Relaxed structures: Fm-3m NaBr(100) on P6/mmm Li3N(10-10)

4 cells of NaBr(100) on 5 of Li3N(10-10), with [01-1] along [2-423]; the film is strained by +3.4% and −3.1% in the plane and +0.2% along its normal. The learned potential PET-MAD placed the film on the substrate, for up to three pairs of terminations. DFT then relaxed up to 6 Å on each side of the interface, with the rest of the substrate held and the rest of the film rigid, and the same atoms of each slab alone.

The interface (28 Br, 120 Li, 40 N and 28 Na atoms), relaxed in r2SCAN+rVV10:
216
Lattice="-7.2212 3.8532 0 -3.6106 -7.7063 0 0 0 57.6" pbc="T T F"
Li -3.608 -5.784 6.685
Li -7.218 -1.931 6.685
Li -3.608 -1.931 6.685
Li -7.218 1.922 6.685
Li -3.608 1.922 6.685
N -5.417 -5.782 7.739
Li -9.023 -3.854 7.685
Li -5.412 -3.854 7.685
N -9.027 -1.928 7.739
N -5.417 -1.928 7.739
N -1.806 -1.928 7.739
Li -9.023 -0.001 7.685
Li -5.412 -0.001 7.685
Li -1.801 -0.001 7.685
N -5.416 1.925 7.739
Li -3.614 -5.782 8.775
Li -7.224 -1.929 8.775
Li -3.614 -1.929 8.775
Li -7.224 1.924 8.775
Li -3.614 1.924 8.775
Li -5.422 -5.778 9.797
Li -9.032 -1.925 9.797
Li -5.422 -1.925 9.797
Li -1.811 -1.925 9.797
Li -5.422 1.928 9.797
Li -3.61 -7.705 10.838
N -3.611 -5.779 10.838
Li -7.221 -3.851 10.838
Li -3.61 -3.851 10.838
N -7.222 -1.925 10.838
N -3.611 -1.925 10.838
Li -7.221 0.002 10.838
Li -3.61 0.002 10.838
N -7.222 1.928 10.838
N -3.611 1.928 10.838
Li -5.416 -5.78 11.864
Li -9.027 -1.927 11.864
Li -5.416 -1.927 11.864
Li -1.805 -1.927 11.864
Li -5.416 1.927 11.864
Li -3.611 -5.78 12.906
Li -7.221 -1.927 12.906
Li -3.611 -1.927 12.906
Li -7.221 1.927 12.906
Li -3.611 1.927 12.906
N -5.416 -5.78 13.948
Li -9.026 -3.853 13.948
Li -5.416 -3.853 13.948
Li -1.805 -3.853 13.948
N -9.027 -1.927 13.948
N -5.416 -1.927 13.948
N -1.805 -1.927 13.948
Li -5.416 0 13.948
Li -1.805 0 13.948
N -5.416 1.927 13.948
Li -3.611 -5.78 14.991
Li -7.221 -1.927 14.991
Li -3.611 -1.927 14.991
Li -7.221 1.927 14.991
Li -3.611 1.927 14.991
Li -5.416 -5.78 16.033
Li -9.027 -1.927 16.033
Li -5.416 -1.927 16.033
Li -1.805 -1.927 16.033
Li -5.416 1.927 16.033
N -3.611 -5.78 17.075
Li -7.221 -3.853 17.075
Li -3.611 -3.853 17.075
N -7.221 -1.927 17.075
N -3.611 -1.927 17.075
Li -7.221 0 17.075
Li -3.611 0 17.075
Li 0 0 17.075
N -7.221 1.927 17.075
N -3.611 1.927 17.075
Li -5.416 -5.78 18.117
Li -9.027 -1.927 18.117
Li -5.416 -1.927 18.117
Li -1.805 -1.927 18.117
Li -5.416 1.927 18.117
Li -3.611 -5.78 19.16
Li -7.221 -1.927 19.16
Li -3.611 -1.927 19.16
Li -7.221 1.927 19.16
Li -3.611 1.927 19.16
N -5.416 -5.78 20.202
Li -9.026 -3.853 20.202
Li -5.416 -3.853 20.202
Li -1.805 -3.853 20.202
N -9.027 -1.927 20.202
N -5.416 -1.927 20.202
N -1.805 -1.927 20.202
Li -5.416 0 20.202
Li -1.805 0 20.202
N -5.416 1.927 20.202
Li -3.611 -5.78 21.244
Li -7.221 -1.927 21.244
Li -3.611 -1.927 21.244
Li -7.221 1.927 21.244
Li -3.611 1.927 21.244
Li -5.416 -5.78 22.287
Li -9.027 -1.927 22.287
Li -5.416 -1.927 22.287
Li -1.805 -1.927 22.287
Li -5.416 1.927 22.287
N -3.611 -5.78 23.329
Li -7.221 -3.853 23.329
Li -3.611 -3.853 23.329
N -7.221 -1.927 23.329
N -3.611 -1.927 23.329
Li -7.221 0 23.329
Li -3.611 0 23.329
Li 0 0 23.329
N -7.221 1.927 23.329
N -3.611 1.927 23.329
Li -5.416 -5.78 24.371
Li -9.027 -1.927 24.371
Li -5.416 -1.927 24.371
Li -1.805 -1.927 24.371
Li -5.416 1.927 24.371
Li -3.611 -5.78 25.413
Li -7.221 -1.927 25.413
Li -3.611 -1.927 25.413
Li -7.221 1.927 25.413
Li -3.611 1.927 25.413
N -5.423 -5.783 26.449
Li -5.411 -3.857 26.441
Li -1.804 -3.845 26.437
N -9.026 -1.915 26.425
N -5.412 -1.934 26.432
Li -9.026 -3.847 26.482
N -1.789 -1.923 26.48
Li -5.415 -0.006 26.467
Li -1.81 0.001 26.46
N -5.427 1.925 26.494
Li -7.219 -5.774 27.501
Li -3.615 -5.801 27.472
Li -7.216 -1.925 27.475
Li -3.601 -1.937 27.484
Li -7.228 1.919 27.51
Li -5.404 -5.776 28.533
Li -5.423 -1.945 28.488
Li -9.022 -1.817 28.453
Li -1.806 -1.898 28.593
Li -5.419 1.907 28.583
N -3.574 -5.774 29.506
N -7.227 -1.908 29.519
N -3.668 -1.913 29.521
Li -3.63 -7.69 29.619
N -7.17 -5.788 29.593
Li -3.647 -3.851 29.593
Li -7.137 -3.84 29.637
Li -3.594 0.007 29.565
Li -7.264 0.024 29.773
N -7.236 1.968 29.775
Li -9.008 -2.094 30.467
Li -5.285 -5.809 30.649
Li -5.461 -1.739 30.559
Li -2.076 -1.981 30.694
Li -5.254 2.021 30.662
Na -7.269 2.513 32.636
Br -8.246 -4.132 33.077
Br -6.267 -0.403 33.112
Br -4.581 -6.065 33.22
Br -2.697 -2.276 33.244
Na -3.621 0.642 33.166
Na -5.467 -3.268 33.315
Na -9.047 -1.228 33.357
Na -4.537 -6.138 36.15
Na -8.181 -4.182 36.096
Na -6.345 -0.273 36.102
Br -3.645 0.662 36.133
Br -7.249 2.571 36.108
Br -5.454 -3.205 36.17
Na -2.724 -2.209 36.163
Br -9.05 -1.276 36.188
Br -4.544 -6.09 39.095
Br -8.155 -4.164 39.095
Na -5.447 -3.2 39.095
Br -2.739 -2.237 39.095
Na -9.057 -1.274 39.095
Br -6.349 -0.311 39.095
Na -3.641 0.653 39.095
Na -7.252 2.579 39.095
Na -4.544 -6.09 42.046
Na -8.155 -4.164 42.046
Br -5.447 -3.2 42.046
Na -2.739 -2.237 42.046
Br -9.057 -1.274 42.046
Na -6.349 -0.311 42.046
Br -3.641 0.653 42.046
Br -7.252 2.579 42.046
Br -4.544 -6.09 44.997
Br -8.155 -4.164 44.997
Na -5.447 -3.2 44.997
Br -2.739 -2.237 44.997
Na -9.057 -1.274 44.997
Br -6.349 -0.311 44.997
Na -3.641 0.653 44.997
Na -7.252 2.579 44.997
Br -5.443 -3.2 47.932
Br -9.054 -1.273 47.932
Br -3.638 0.654 47.932
Br -7.248 2.58 47.932
Na -4.535 -6.084 47.969
Na -8.146 -4.158 47.969
Na -2.73 -2.231 47.969
Na -6.34 -0.305 47.969
Na -5.444 -3.199 50.829
Na -9.054 -1.272 50.829
Na -3.638 0.654 50.829
Na -7.249 2.581 50.829
Br -4.542 -6.091 50.962
Br -8.152 -4.164 50.962
Br -2.736 -2.238 50.962
Br -6.347 -0.311 50.962

The strained slab of Fm-3m NaBr(100) alone (28 Br and 28 Na atoms), relaxed in r2SCAN+rVV10:
56
Lattice="-7.2212 3.8532 0 -3.6106 -7.7063 0 0 0 32" pbc="T T F"
Br -4.531 -6.069 7.087
Br -8.142 -4.143 7.086
Br -2.719 -2.22 7.092
Br -6.33 -0.298 7.089
Na -5.426 -3.196 7.226
Na -9.043 -1.259 7.222
Na -3.626 0.668 7.22
Na -7.232 2.592 7.223
Na -4.532 -6.068 10.069
Na -8.146 -4.143 10.071
Br -5.436 -3.18 10.115
Na -2.727 -2.214 10.074
Br -9.048 -1.251 10.114
Na -6.336 -0.294 10.068
Br -3.63 0.672 10.111
Br -7.241 2.602 10.113
Br -4.533 -6.071 13.047
Br -8.143 -4.144 13.047
Na -5.435 -3.181 13.047
Br -2.727 -2.217 13.047
Na -9.046 -1.254 13.047
Br -6.338 -0.291 13.047
Na -3.63 0.672 13.047
Na -7.241 2.599 13.047
Na -4.533 -6.071 15.998
Na -8.143 -4.144 15.998
Br -5.435 -3.181 15.998
Na -2.727 -2.217 15.998
Br -9.046 -1.254 15.998
Na -6.338 -0.291 15.998
Br -3.63 0.672 15.998
Br -7.241 2.599 15.998
Br -4.533 -6.071 18.95
Br -8.143 -4.144 18.95
Na -5.435 -3.181 18.95
Br -2.727 -2.217 18.95
Na -9.046 -1.254 18.95
Br -6.338 -0.291 18.95
Na -3.63 0.672 18.95
Na -7.241 2.599 18.95
Na -4.524 -6.064 21.921
Na -8.134 -4.138 21.921
Br -5.432 -3.18 21.884
Na -2.718 -2.211 21.921
Br -9.042 -1.253 21.884
Na -6.329 -0.285 21.921
Br -3.626 0.673 21.884
Br -7.237 2.6 21.884
Na -5.433 -3.179 24.781
Na -9.043 -1.253 24.781
Na -3.627 0.674 24.781
Na -7.238 2.601 24.781
Br -4.53 -6.071 24.914
Br -8.141 -4.145 24.914
Br -2.725 -2.218 24.914
Br -6.336 -0.291 24.914
